Relaxed structures from a DFT study of interstitial B at the (131) twin boundary in C54 TiSi2

They can include metastable forms and reference structures, such as a clean host or a free molecule. Learned potentials proposed many of the starting structures, and made any amorphous part.

A periodic cell (BSi96Ti48), relaxed in r2SCAN with the first 24 atoms held:
145
Lattice="6.2638 7.4844 0 -3.5063 7.4844 0 0 0 27.4326" pbc="T T T"
Ti 1.402 2.964 0.413
Si 0.336 5.353 0.404
Si -0.906 8.06 0.448
Si 3.979 8.061 0.448
Ti 2.78 10.448 0.413
Si 1.715 12.837 0.404
Si 0.205 0.773 0.925
Si 1.583 8.257 0.925
Ti -2.142 5.871 0.962
Ti 2.743 5.87 0.962
Si -1.057 3.393 1.124
Si 0.322 10.877 1.124
Si 1.327 4.375 25.55
Ti 0.109 6.912 25.626
Ti 4.994 6.912 25.626
Si 2.706 11.86 25.55
Si -0.995 9.371 25.68
Si 3.89 9.371 25.68
Si -2.344 6.435 25.895
Si 2.541 6.435 25.895
Si 0.037 1.687 26.008
Si 1.417 9.171 26.008
Ti -1.098 4.062 26.09
Ti 0.281 11.545 26.09
Ti 0.26 6.974 2.62
Ti 5.146 6.974 2.621
Si 1.461 4.502 2.729
Si -0.914 9.432 2.664
Si 3.971 9.432 2.664
Si 2.84 11.987 2.729
Ti 0.16 2.378 3.222
Si -0.985 4.835 3.219
Si 3.9 4.835 3.218
Ti 1.539 9.863 3.221
Si -2.186 7.37 3.284
Si 2.698 7.37 3.283
Ti 2.625 3.523 4.977
Si 1.448 5.998 4.953
Si 0.294 8.525 4.996
Si 5.18 8.524 5
Ti 4.004 11.008 4.98
Si 2.827 13.483 4.955
Ti -0.994 6.392 5.519
Ti 3.89 6.391 5.518
Si -2.15 8.865 5.49
Si 2.735 8.864 5.486
Si 1.562 11.394 5.548
Si 0.184 3.909 5.551
Si -1.074 2.511 7.2
Ti -3.408 7.521 7.24
Ti 1.476 7.523 7.239
Si 0.3 9.996 7.196
Si -2.246 5.052 7.278
Si 2.639 5.051 7.278
Ti 1.366 2.914 7.81
Si 0.197 5.399 7.777
Si -0.967 7.915 7.838
Si 3.917 7.915 7.84
Ti 2.745 10.398 7.797
Si 1.574 12.88 7.777
Si 0.094 1.555 9.525
Ti -1.067 4.051 9.498
Si -2.232 6.525 9.498
Si 2.654 6.517 9.48
Si 1.479 9.038 9.516
Ti 0.307 11.529 9.508
Si -0.973 9.407 10.03
Si 3.931 9.42 10.027
Si 1.375 4.441 10.112
Ti 0.205 6.907 10.145
Ti 5.098 6.909 10.143
Si 2.757 11.92 10.097
Si 0.095 3.105 11.763
Ti -2.137 8.054 11.826
Ti 2.756 8.053 11.784
Si 1.475 10.592 11.76
Si -1.093 5.579 11.918
Si 3.782 5.596 11.917
Si 0.324 8.535 12.223
Si 5.194 8.543 12.254
Si 2.748 13.301 12.298
Ti 2.509 3.413 12.39
Si 1.35 5.833 12.351
Ti 3.898 10.909 12.367
B 1.713 7.812 13.745
Si 0.983 2.015 14.055
Ti -0.081 4.431 14.109
Si -1.438 6.879 14.138
Si 3.662 6.941 14.075
Si 2.398 9.684 14.083
Ti 1.302 11.997 14.108
Ti -0.058 9.011 14.739
Si 2.499 14.144 14.748
Ti 4.862 9.109 14.755
Si 2.373 4.002 14.861
Si 0.807 6.528 14.931
Si 3.779 11.613 14.862
Si 3.613 5.544 16.317
Ti 2.43 7.983 16.276
Ti -2.454 7.978 16.407
Si 1.253 10.456 16.437
Si -0.116 2.954 16.487
Si -1.267 5.499 16.483
Ti 1.19 5.071 16.984
Si 4.873 7.587 17.046
Si -1.175 10.102 16.971
Si 3.692 10.124 16.959
Ti 2.538 12.579 16.98
Si -0.002 7.598 17.075
Si -0.089 1.481 18.703
Ti -1.262 3.948 18.729
Si 2.449 6.443 18.728
Si 1.302 8.976 18.693
Ti 0.121 11.446 18.702
Si -2.445 6.429 18.763
Si 4.891 6.113 19.24
Si 1.189 3.565 19.315
Si 0.014 6.092 19.252
Ti -1.144 8.574 19.278
Ti 3.738 8.578 19.283
Si 2.559 11.06 19.306
Si 2.473 4.984 20.936
Si 3.852 12.464 20.945
Ti 6.18 7.448 20.995
Ti 1.297 7.453 20.983
Si 0.132 9.926 21.021
Si 5.018 9.921 21.029
Si 1.203 2.093 21.534
Si 2.582 9.583 21.533
Ti 0.036 4.578 21.564
Si -1.14 7.059 21.602
Si 3.741 7.06 21.598
Ti 1.411 12.067 21.561
Ti 2.488 3.456 23.247
Si 1.335 5.942 23.28
Si 0.141 8.459 23.254
Si 5.026 8.455 23.258
Ti 3.867 10.936 23.253
Si 2.713 13.422 23.286
Si 0.044 3.068 23.845
Si -1.094 5.584 23.78
Si 3.79 5.586 23.78
Si 1.421 10.553 23.844
Ti -2.294 8.08 23.873
Ti 2.59 8.082 23.873

A periodic cell (BSi96Ti48), relaxed in r2SCAN with the first 24 atoms held:
145
Lattice="6.2638 7.4844 0 -3.5063 7.4844 0 0 0 27.4326" pbc="T T T"
Ti 1.402 2.964 0.413
Si 0.336 5.353 0.404
Si -0.906 8.06 0.448
Si 3.979 8.061 0.448
Ti 2.78 10.448 0.413
Si 1.715 12.837 0.404
Si 0.205 0.773 0.925
Si 1.583 8.257 0.925
Ti -2.142 5.871 0.962
Ti 2.743 5.87 0.962
Si -1.057 3.393 1.124
Si 0.322 10.877 1.124
Si 1.327 4.375 25.55
Ti 0.109 6.912 25.626
Ti 4.994 6.912 25.626
Si 2.706 11.86 25.55
Si -0.995 9.371 25.68
Si 3.89 9.371 25.68
Si -2.344 6.435 25.895
Si 2.541 6.435 25.895
Si 0.037 1.687 26.008
Si 1.417 9.171 26.008
Ti -1.098 4.062 26.09
Ti 0.281 11.545 26.09
Ti 0.241 6.975 2.618
Ti 5.128 6.975 2.619
Si 1.442 4.504 2.725
Si -0.932 9.434 2.66
Si 3.955 9.434 2.661
Si 2.822 11.987 2.725
Ti 0.141 2.379 3.228
Si -1.007 4.834 3.225
Si 3.878 4.834 3.218
Ti 1.519 9.861 3.221
Si -2.206 7.373 3.286
Si 2.678 7.371 3.281
Si 1.409 5.995 4.946
Si 2.791 13.484 4.948
Ti 2.584 3.521 4.97
Si 0.257 8.52 4.99
Si 5.143 8.526 5
Ti 3.966 11.006 4.98
Ti -1.033 6.388 5.522
Ti 3.85 6.389 5.511
Si -2.191 8.861 5.492
Si 2.694 8.856 5.483
Si 1.52 11.391 5.542
Si 0.146 3.908 5.561
Si -1.13 2.504 7.2
Ti -3.459 7.525 7.248
Ti 1.42 7.523 7.247
Si 0.24 9.986 7.179
Si -2.295 5.049 7.275
Si 2.567 5.056 7.257
Si 1.505 12.886 7.727
Ti 1.308 2.909 7.823
Si 0.136 5.394 7.788
Si -1.018 7.919 7.831
Si 3.862 7.912 7.837
Ti 2.683 10.385 7.785
Ti 0.222 11.525 9.441
Si 0.005 1.567 9.549
Ti -1.122 4.034 9.508
Si 2.588 6.512 9.498
Si -2.279 6.58 9.514
Si 1.385 9.036 9.52
Si 2.739 11.997 9.915
Si 3.809 9.404 10.042
Si 1.311 4.418 10.126
Ti 5.018 6.915 10.144
Si -1.053 9.388 10.075
Ti 0.147 6.89 10.156
Si 1.391 10.989 11.5
Si 0.03 3.089 11.839
Si -1.166 5.542 11.943
Ti -2.312 8.04 11.883
Ti 2.594 8.063 11.871
Si 3.706 5.683 12
Si 5.037 8.54 12.199
Si 1.313 5.78 12.302
Si 0.095 8.334 12.265
Si 2.692 13.267 12.267
Ti 2.517 3.398 12.401
Ti 3.765 10.863 12.389
B 1.28 9.773 12.965
Si 1.082 2.108 14.137
Ti -0.011 4.505 14.134
Ti 1.358 11.949 14.101
Si -1.211 6.899 14.173
Si 3.676 6.921 14.193
Si 2.549 9.575 14.434
Si 2.576 14.175 14.624
Si 1.19 6.663 14.688
Ti 4.972 9.082 14.724
Ti 0.044 9.086 14.758
Si 3.838 11.604 14.842
Si 2.438 4.068 14.873
Si -1.175 5.521 16.424
Si 3.714 5.524 16.396
Ti -2.361 7.981 16.355
Ti 2.523 7.963 16.401
Si -0.044 2.976 16.479
Si 1.324 10.459 16.532
Ti 1.261 5.101 16.974
Si 4.981 7.583 17.039
Si -1.121 10.126 16.988
Si 3.786 10.13 16.979
Ti 2.643 12.585 16.979
Si 0.08 7.587 17.058
Si -0.022 1.489 18.707
Ti -1.199 3.963 18.725
Si 1.352 8.973 18.717
Ti 0.179 11.448 18.726
Si -2.378 6.446 18.752
Si 2.508 6.439 18.758
Si 4.957 6.109 19.242
Si 1.242 3.576 19.317
Si 0.071 6.106 19.252
Ti -1.088 8.578 19.284
Ti 3.8 8.579 19.275
Si 2.623 11.064 19.317
Si 3.895 12.469 20.95
Si 2.515 4.983 20.953
Ti 1.337 7.452 21.002
Ti 6.223 7.454 20.997
Si 0.173 9.929 21.034
Si 5.058 9.929 21.03
Si 1.241 2.099 21.533
Si 2.62 9.583 21.532
Ti 0.075 4.585 21.564
Si -1.104 7.063 21.6
Si 3.782 7.063 21.596
Ti 1.455 12.069 21.561
Ti 2.508 3.455 23.256
Si 1.357 5.941 23.291
Si 0.162 8.458 23.261
Si 5.047 8.457 23.259
Ti 3.887 10.938 23.256
Si 2.736 13.428 23.287
Si 0.062 3.068 23.843
Si -1.076 5.584 23.78
Si 3.81 5.584 23.78
Si 1.441 10.553 23.842
Ti -2.275 8.081 23.875
Ti 2.61 8.082 23.873

A periodic cell (BSi96Ti48), relaxed in r2SCAN with the first 24 atoms held:
145
Lattice="6.2638 7.4844 0 -3.5063 7.4844 0 0 0 27.4326" pbc="T T T"
Ti 1.402 2.964 0.413
Si 0.336 5.353 0.404
Si -0.906 8.06 0.448
Si 3.979 8.061 0.448
Ti 2.78 10.448 0.413
Si 1.715 12.837 0.404
Si 0.205 0.773 0.925
Si 1.583 8.257 0.925
Ti -2.142 5.871 0.962
Ti 2.743 5.87 0.962
Si -1.057 3.393 1.124
Si 0.322 10.877 1.124
Si 1.327 4.375 25.55
Ti 0.109 6.912 25.626
Ti 4.994 6.912 25.626
Si 2.706 11.86 25.55
Si -0.995 9.371 25.68
Si 3.89 9.371 25.68
Si -2.344 6.435 25.895
Si 2.541 6.435 25.895
Si 0.037 1.687 26.008
Si 1.417 9.171 26.008
Ti -1.098 4.062 26.09
Ti 0.281 11.545 26.09
Ti 0.248 6.974 2.621
Ti 5.134 6.974 2.62
Si 1.45 4.503 2.729
Si -0.925 9.433 2.664
Si 3.96 9.432 2.664
Si 2.829 11.987 2.729
Ti 0.148 2.378 3.228
Si -0.999 4.833 3.225
Si 3.886 4.833 3.223
Ti 1.526 9.861 3.226
Si -2.199 7.37 3.289
Si 2.685 7.37 3.287
Ti 2.599 3.521 4.98
Si 1.423 5.996 4.956
Si 0.27 8.524 5.001
Si 5.156 8.524 5.003
Ti 3.979 11.006 4.984
Si 2.803 13.482 4.958
Ti -1.02 6.39 5.529
Ti 3.865 6.387 5.522
Si -2.176 8.861 5.498
Si 2.71 8.859 5.492
Si 0.159 3.908 5.562
Si 1.536 11.391 5.556
Si -1.112 2.506 7.203
Ti 1.438 7.52 7.248
Si 0.263 9.989 7.201
Si 2.601 5.048 7.28
Si -2.281 5.051 7.288
Ti -3.444 7.52 7.252
Ti 1.327 2.908 7.821
Si 0.157 5.394 7.791
Si 3.879 7.908 7.841
Ti 2.706 10.392 7.807
Si 1.533 12.878 7.78
Si -1.003 7.913 7.856
Si 0.044 1.554 9.541
Ti -1.119 4.041 9.508
Si -2.273 6.526 9.519
Si 2.603 6.518 9.501
Si 1.422 9.041 9.529
Ti 0.256 11.526 9.501
Si 3.86 9.404 10.028
Si 1.326 4.429 10.109
Ti 5.04 6.904 10.145
Si -1.023 9.399 10.061
Si 2.705 11.916 10.094
Ti 0.163 6.915 10.172
Si 0.046 3.126 11.796
Ti 2.683 8.052 11.818
Si 1.417 10.604 11.756
Si 3.744 5.592 11.934
Ti -2.207 8.064 11.884
Si -1.142 5.597 11.957
Si 5.127 8.555 12.188
Si 1.336 5.81 12.291
Si 0.264 8.564 12.296
Si 2.709 13.296 12.284
Ti 2.472 3.417 12.376
Ti 3.836 10.904 12.36
Si 2.313 9.508 14.025
Si 0.973 2.101 14.092
Ti -0.06 4.506 14.113
Si 3.567 6.925 14.139
Ti 1.309 11.993 14.094
Si -1.272 6.903 14.163
Si 2.474 14.186 14.642
Si 1.13 6.69 14.675
Ti 4.818 9.078 14.692
Si 2.403 4.064 14.838
Ti -0.071 9.082 14.829
Si 3.743 11.5 14.812
Si -1.284 5.43 16.31
Ti -2.456 7.963 16.333
Si 1.447 10.572 16.29
Si -0.21 2.984 16.432
Si 3.646 5.552 16.361
Ti 2.413 8.016 16.39
Si 2.104 2.753 16.898
Ti 1.193 5.095 16.959
Si -0.032 7.309 17.024
Si 4.893 7.601 17.023
Si 3.717 10.121 17
Ti 2.583 12.616 16.962
B 0.312 9.262 17.283
Si -0.041 1.501 18.677
Ti -1.222 3.972 18.714
Si -2.407 6.445 18.738
Si 2.488 6.433 18.743
Ti 0.153 11.397 18.665
Si 1.43 9.032 18.928
Si 4.922 6.097 19.227
Ti -1.091 8.594 19.214
Si 1.211 3.578 19.315
Si 0.049 6.111 19.251
Ti 3.802 8.575 19.28
Si 2.613 11.119 19.306
Si 2.506 4.978 20.934
Si 3.881 12.486 20.948
Ti 1.326 7.445 20.994
Ti 6.204 7.453 20.975
Si 0.144 9.932 21.039
Si 5.041 9.933 21.026
Si 1.221 2.094 21.519
Si 2.604 9.585 21.544
Ti 0.062 4.583 21.557
Si -1.119 7.075 21.59
Si 3.772 7.055 21.596
Ti 1.44 12.068 21.562
Ti 2.499 3.454 23.242
Ti 3.88 10.943 23.25
Si 1.348 5.936 23.289
Si 0.156 8.456 23.259
Si 5.04 8.458 23.253
Si 2.725 13.43 23.284
Si 0.056 3.069 23.844
Si -1.084 5.588 23.777
Si 3.802 5.582 23.78
Si 1.434 10.555 23.847
Ti -2.281 8.084 23.868
Ti 2.603 8.08 23.87

A periodic cell (BSi96Ti48), relaxed in r2SCAN with the first 24 atoms held:
145
Lattice="6.2638 7.4844 0 -3.5063 7.4844 0 0 0 27.4326" pbc="T T T"
Ti 1.402 2.964 0.413
Si 0.336 5.353 0.404
Si -0.906 8.06 0.448
Si 3.979 8.061 0.448
Ti 2.78 10.448 0.413
Si 1.715 12.837 0.404
Si 0.205 0.773 0.925
Si 1.583 8.257 0.925
Ti -2.142 5.871 0.962
Ti 2.743 5.87 0.962
Si -1.057 3.393 1.124
Si 0.322 10.877 1.124
Si 1.327 4.375 25.55
Ti 0.109 6.912 25.626
Ti 4.994 6.912 25.626
Si 2.706 11.86 25.55
Si -0.995 9.371 25.68
Si 3.89 9.371 25.68
Si -2.344 6.435 25.895
Si 2.541 6.435 25.895
Si 0.037 1.687 26.008
Si 1.417 9.171 26.008
Ti -1.098 4.062 26.09
Ti 0.281 11.545 26.09
Ti 0.261 6.974 2.622
Ti 5.145 6.975 2.62
Si 1.461 4.503 2.729
Si -0.914 9.432 2.664
Si 3.971 9.432 2.664
Si 2.84 11.987 2.729
Ti 0.16 2.379 3.221
Si -0.985 4.835 3.218
Si 3.9 4.835 3.22
Ti 1.539 9.863 3.222
Si -2.187 7.371 3.284
Si 2.699 7.37 3.284
Ti 2.625 3.524 4.98
Si 1.448 5.999 4.955
Si 0.295 8.525 5
Si 5.179 8.525 4.996
Ti 4.004 11.008 4.978
Si 2.826 13.483 4.954
Si 0.184 3.911 5.549
Ti -0.995 6.391 5.518
Ti 3.891 6.392 5.519
Si -2.15 8.864 5.486
Si 2.735 8.866 5.49
Si 1.563 11.394 5.551
Si -1.078 2.512 7.196
Ti -3.408 7.524 7.239
Ti 1.477 7.522 7.24
Si 0.304 9.996 7.2
Si -2.246 5.052 7.279
Si 2.639 5.052 7.278
Ti 1.366 2.914 7.798
Si 0.195 5.397 7.778
Si -0.968 7.916 7.84
Si 3.918 7.916 7.839
Ti 2.745 10.399 7.81
Si 1.576 12.884 7.777
Si 0.1 1.555 9.517
Ti -1.072 4.046 9.509
Si -2.231 6.518 9.48
Si 2.653 6.526 9.499
Si 1.473 9.04 9.526
Ti 0.312 11.536 9.499
Si -0.954 9.42 10.027
Si 3.912 9.407 10.031
Si 1.378 4.436 10.098
Ti 0.213 6.91 10.142
Ti 5.091 6.908 10.146
Si 2.754 11.926 10.113
Si 0.096 3.108 11.76
Ti -2.129 8.054 11.784
Ti 2.748 8.055 11.827
Si 1.474 10.59 11.764
Si -1.103 5.597 11.918
Si 3.792 5.58 11.918
Si 5.21 8.536 12.223
Si 1.369 5.818 12.298
Si 0.309 8.544 12.253
Ti 2.519 3.426 12.367
Ti 3.888 10.899 12.39
Si 2.729 13.319 12.352
B -3.172 7.814 13.745
Si 1.019 2.202 14.083
Ti -0.076 4.514 14.108
Si -1.224 6.942 14.076
Si 3.448 6.879 14.138
Si 2.363 9.501 14.056
Ti 1.297 11.917 14.109
Si 1.12 6.661 14.748
Ti 4.828 9.012 14.739
Ti -0.023 9.11 14.755
Si 2.401 4.13 14.862
Si 3.752 11.488 14.861
Si 2.186 14.013 14.931
Si -1.272 5.545 16.317
Ti -2.455 7.984 16.276
Si -0.126 2.973 16.437
Ti 2.431 7.979 16.408
Si 3.618 5.5 16.484
Si 1.263 10.439 16.487
Ti 1.159 5.096 16.98
Si -0.012 7.588 17.046
Si -1.193 10.125 16.959
Si 3.711 10.103 16.971
Ti 2.569 12.557 16.984
Si 4.883 7.599 17.075
Si -0.077 1.493 18.693
Ti -1.257 3.962 18.702
Si -2.436 6.444 18.728
Si 1.29 8.966 18.703
Ti 0.117 11.433 18.729
Si 2.44 6.43 18.763
Si 0.006 6.114 19.24
Si 1.181 3.577 19.306
Si 4.899 6.092 19.253
Ti -1.148 8.579 19.283
Ti 3.741 8.575 19.278
Si 2.568 11.05 19.315
Si 2.473 4.98 20.946
Si 3.852 12.469 20.936
Ti 1.296 7.449 20.995
Ti 6.182 7.454 20.983
Si 0.133 9.922 21.029
Si 5.017 9.927 21.021
Si 1.203 2.1 21.533
Si 2.582 9.578 21.534
Ti 0.032 4.583 21.561
Si -1.144 7.06 21.598
Si 3.745 7.059 21.602
Ti 1.414 12.063 21.564
Ti 3.867 10.94 23.247
Ti 2.488 3.452 23.253
Si 1.334 5.938 23.286
Si 0.141 8.456 23.258
Si 5.026 8.46 23.254
Si 2.714 13.426 23.281
Si 0.042 3.069 23.844
Si -1.095 5.586 23.78
Si 3.791 5.584 23.78
Si 1.423 10.553 23.845
Ti -2.295 8.082 23.873
Ti 2.591 8.08 23.873

A periodic cell (BSi96Ti48), relaxed in r2SCAN with the first 24 atoms held:
145
Lattice="6.2638 7.4844 0 -3.5063 7.4844 0 0 0 27.4326" pbc="T T T"
Ti 1.402 2.964 0.413
Si 0.336 5.353 0.404
Si -0.906 8.06 0.448
Si 3.979 8.061 0.448
Ti 2.78 10.448 0.413
Si 1.715 12.837 0.404
Si 0.205 0.773 0.925
Si 1.583 8.257 0.925
Ti -2.142 5.871 0.962
Ti 2.743 5.87 0.962
Si -1.057 3.393 1.124
Si 0.322 10.877 1.124
Si 1.327 4.375 25.55
Ti 0.109 6.912 25.626
Ti 4.994 6.912 25.626
Si 2.706 11.86 25.55
Si -0.995 9.371 25.68
Si 3.89 9.371 25.68
Si -2.344 6.435 25.895
Si 2.541 6.435 25.895
Si 0.037 1.687 26.008
Si 1.417 9.171 26.008
Ti -1.098 4.062 26.09
Ti 0.281 11.545 26.09
Ti 0.244 6.971 2.617
Ti 5.128 6.97 2.616
Si 1.445 4.498 2.724
Si -0.929 9.429 2.66
Si 3.955 9.429 2.659
Si 2.823 11.983 2.724
Ti 0.142 2.372 3.223
Si -1.005 4.829 3.221
Si 3.879 4.829 3.224
Ti 1.521 9.857 3.225
Si -2.205 7.364 3.283
Si 2.68 7.366 3.287
Ti 2.59 3.512 4.978
Si 1.414 5.988 4.951
Si 0.261 8.515 4.997
Si 5.143 8.516 4.994
Ti 3.967 10.997 4.974
Si 2.791 13.472 4.95
Si 0.146 3.897 5.546
Ti -1.031 6.377 5.515
Ti 3.854 6.38 5.523
Si -2.188 8.846 5.482
Si 2.696 8.851 5.492
Si 1.527 11.383 5.557
Si -1.135 2.494 7.19
Ti -3.463 7.509 7.242
Ti 1.426 7.507 7.244
Si 0.252 9.978 7.195
Si -2.299 5.037 7.272
Si 2.587 5.034 7.275
Ti 1.308 2.888 7.789
Si 0.136 5.377 7.762
Si -1.021 7.893 7.828
Si 3.866 7.903 7.844
Ti 2.69 10.381 7.818
Si 1.517 12.865 7.783
Si 0.014 1.545 9.515
Ti -1.141 4.026 9.492
Si -2.297 6.501 9.498
Si 2.598 6.512 9.5
Si 1.396 9.024 9.526
Ti 0.248 11.514 9.512
Si 1.306 4.397 10.039
Si -1.067 9.385 10.003
Si 3.828 9.383 10.045
Ti 0.137 6.887 10.112
Ti 5.035 6.895 10.139
Si 2.695 11.899 10.11
Si 0.031 3.137 11.784
Ti -2.247 8.053 11.837
Si 1.433 10.602 11.83
Si -1.15 5.609 11.939
Si 3.761 5.573 11.904
Ti 2.626 8.039 11.896
Si 1.326 5.753 12.134
Si 0.184 8.583 12.107
Si 5.1 8.578 12.178
Ti 2.462 3.413 12.314
Si 2.715 13.29 12.295
Ti 3.849 10.908 12.369
Si 0.974 2.084 14.03
Si 3.754 6.962 14.034
Ti 0.025 4.585 14.109
Si 2.421 9.634 14.141
Ti 1.305 12.029 14.143
Si -1.248 6.921 14.175
Si 1.198 7.04 14.173
Ti 0.001 9.131 14.698
Ti 4.88 9.105 14.716
Si 2.558 14.173 14.709
Si 2.393 3.872 14.842
Si 3.832 11.586 14.836
B 2.489 5.835 15.175
Ti 2.511 7.964 16.339
Si -1.157 5.556 16.369
Ti -2.358 8.013 16.352
Si -0.057 2.99 16.454
Si 1.331 10.468 16.485
Si 3.772 5.581 16.693
Ti 1.261 5.107 17.001
Si 0.084 7.604 17.024
Si 4.982 7.661 17.026
Si -1.113 10.141 16.977
Si 3.766 10.141 16.95
Ti 2.66 12.595 16.962
Si -0.026 1.51 18.711
Ti -1.208 3.975 18.709
Si -2.383 6.458 18.742
Si 1.352 8.985 18.701
Ti 0.169 11.453 18.729
Si 2.496 6.468 18.793
Si 0.053 6.121 19.244
Si 1.234 3.589 19.319
Si 4.956 6.119 19.262
Ti -1.089 8.585 19.269
Ti 3.798 8.598 19.28
Si 2.618 11.069 19.307
Si 3.891 12.479 20.942
Si 2.51 4.988 20.955
Ti 1.332 7.463 20.998
Ti 6.22 7.467 20.995
Si 0.167 9.932 21.033
Si 5.052 9.942 21.033
Si 1.238 2.106 21.533
Si 2.618 9.593 21.529
Ti 0.071 4.595 21.558
Si -1.109 7.07 21.599
Si 3.78 7.072 21.605
Ti 1.451 12.075 21.562
Ti 2.507 3.458 23.257
Si 1.353 5.946 23.289
Si 0.16 8.464 23.26
Si 5.046 8.466 23.259
Ti 3.885 10.946 23.253
Si 2.734 13.433 23.286
Si 0.06 3.075 23.842
Si -1.078 5.589 23.779
Si 3.807 5.588 23.777
Si 1.44 10.557 23.842
Ti -2.277 8.086 23.872
Ti 2.609 8.085 23.871

A periodic cell (BSi96Ti48), relaxed in r2SCAN with the first 24 atoms held:
145
Lattice="6.2638 7.4844 0 -3.5063 7.4844 0 0 0 27.4326" pbc="T T T"
Ti 1.402 2.964 0.413
Si 0.336 5.353 0.404
Si -0.906 8.06 0.448
Si 3.979 8.061 0.448
Ti 2.78 10.448 0.413
Si 1.715 12.837 0.404
Si 0.205 0.773 0.925
Si 1.583 8.257 0.925
Ti -2.142 5.871 0.962
Ti 2.743 5.87 0.962
Si -1.057 3.393 1.124
Si 0.322 10.877 1.124
Si 1.327 4.375 25.55
Ti 0.109 6.912 25.626
Ti 4.994 6.912 25.626
Si 2.706 11.86 25.55
Si -0.995 9.371 25.68
Si 3.89 9.371 25.68
Si -2.344 6.435 25.895
Si 2.541 6.435 25.895
Si 0.037 1.687 26.008
Si 1.417 9.171 26.008
Ti -1.098 4.062 26.09
Ti 0.281 11.545 26.09
Ti 0.249 6.97 2.618
Ti 5.135 6.97 2.617
Si 1.45 4.498 2.725
Si -0.924 9.428 2.66
Si 3.961 9.428 2.66
Si 2.83 11.981 2.725
Ti 0.149 2.372 3.224
Si -0.998 4.829 3.222
Si 3.887 4.828 3.22
Ti 1.527 9.856 3.221
Si -2.198 7.365 3.285
Si 2.687 7.364 3.283
Ti 2.601 3.511 4.973
Si 1.426 5.986 4.95
Si 0.272 8.513 4.993
Si 5.158 8.513 4.995
Ti 3.982 10.995 4.974
Si 2.806 13.472 4.95
Ti -1.016 6.378 5.52
Ti 3.867 6.378 5.515
Si -2.173 8.85 5.49
Si 2.711 8.848 5.484
Si 1.539 11.38 5.546
Si 0.161 3.897 5.551
Si -1.107 2.493 7.192
Ti -3.44 7.504 7.243
Ti 1.443 7.508 7.24
Si 0.265 9.979 7.192
Si -2.277 5.03 7.274
Si 2.604 5.037 7.272
Ti 1.332 2.897 7.807
Si 0.161 5.381 7.781
Si -0.999 7.9 7.836
Si 3.884 7.896 7.829
Ti 2.709 10.371 7.794
Si 1.536 12.859 7.762
Si 0.057 1.536 9.518
Ti -1.103 4.022 9.503
Si -2.264 6.499 9.489
Si 2.611 6.505 9.496
Si 1.42 9.031 9.523
Ti 0.262 11.509 9.491
Si -1.023 9.39 10.039
Si 3.864 9.382 10.014
Si 2.712 11.861 10.039
Si 1.338 4.413 10.107
Ti 0.169 6.893 10.149
Ti 5.051 6.889 10.113
Si 0.068 3.087 11.798
Ti -2.202 8.019 11.828
Ti 2.673 8.071 11.829
Si 1.437 10.608 11.797
Si -1.109 5.573 11.939
Si 3.759 5.582 11.903
Si 2.712 13.211 12.135
Si 5.12 8.539 12.19
Si 0.244 8.552 12.205
Si 1.353 5.805 12.292
Ti 2.482 3.411 12.369
Ti 3.868 10.893 12.361
Si 3.459 6.893 14.041
Si 1.009 2.091 14.109
Ti -0.039 4.486 14.119
Si -1.156 6.903 14.143
Si 2.368 9.601 14.075
Ti 1.363 12.103 14.144
Si 2.746 14.519 14.092
Si 1.167 6.638 14.742
Ti -0.011 9.093 14.72
Si 2.425 4.077 14.831
Ti 4.821 9.063 14.76
Si 3.79 11.553 14.837
B 4.878 6.723 15.556
Ti -2.425 7.957 16.311
Si -1.234 5.535 16.363
Ti 2.533 7.976 16.358
Si -0.098 2.964 16.458
Si 3.61 5.372 16.477
Si 1.307 10.439 16.462
Si -1.157 10.115 16.944
Ti 1.196 5.097 16.972
Si 0.053 7.596 17.021
Si 3.735 10.159 16.97
Ti 2.584 12.604 16.961
Si 4.975 7.744 17.265
Ti -1.223 3.983 18.714
Si -2.407 6.455 18.743
Si 1.332 8.985 18.685
Ti 0.157 11.449 18.711
Si -0.018 1.576 18.797
Si 2.469 6.447 18.753
Si 0.036 6.13 19.237
Si 1.229 3.63 19.31
Si 4.918 6.109 19.256
Ti -1.102 8.589 19.272
Ti 3.766 8.594 19.296
Si 2.599 11.073 19.314
Si 3.878 12.479 20.945
Si 2.503 4.997 20.958
Ti 1.32 7.463 20.991
Ti 6.205 7.463 20.997
Si 0.157 9.936 21.026
Si 5.038 9.942 21.049
Si 1.228 2.106 21.535
Si 2.596 9.595 21.539
Ti 0.06 4.596 21.562
Si -1.119 7.07 21.597
Si 3.764 7.072 21.607
Ti 1.439 12.075 21.564
Ti 2.501 3.46 23.253
Si 1.346 5.947 23.289
Si 0.154 8.464 23.258
Si 5.038 8.464 23.262
Ti 3.878 10.947 23.255
Si 2.726 13.433 23.288
Si 0.055 3.075 23.845
Si -1.083 5.591 23.779
Si 3.802 5.587 23.782
Si 1.433 10.557 23.846
Ti -2.283 8.087 23.871
Ti 2.602 8.085 23.874
